Relaxed crystal structures

YbF2 (P42/mnm), relaxed in r2SCAN:
{"group": "P4_2/mnm", "cell": {"a": 5.264, "c": 3.655}, "sites": [["Yb", "2a", 0, 0, 0], ["F", "4f", 0.3082, 0.3082, 0]]}

YbF2 (P42/mnm), no spin, relaxed in r2SCAN:
{"group": "P4_2/mnm", "cell": {"a": 5.264, "c": 3.655}, "sites": [["Yb", "2a", 0, 0, 0], ["F", "4f", 0.3082, 0.3082, 0]]}

EuBr2 (Fm-3m), relaxed in r2SCAN:
{"group": "Fm-3m", "cell": {"a": 7.35}, "sites": [["Eu", "4a", 0, 0, 0], ["Br", "8c", 0.25, 0.25, 0.25]]}

YbBr2 (Fm-3m), relaxed in r2SCAN:
{"group": "Fm-3m", "cell": {"a": 7.118}, "sites": [["Yb", "4a", 0, 0, 0], ["Br", "8c", 0.25, 0.25, 0.25]]}

EuBr2 (Pnnm), relaxed in r2SCAN:
{"group": "Pnnm", "cell": {"a": 6.842, "b": 7.157, "c": 4.568}, "sites": [["Eu", "2a", 0, 0, 0], ["Br", "4g", 0.2593, 0.3438, 0]]}
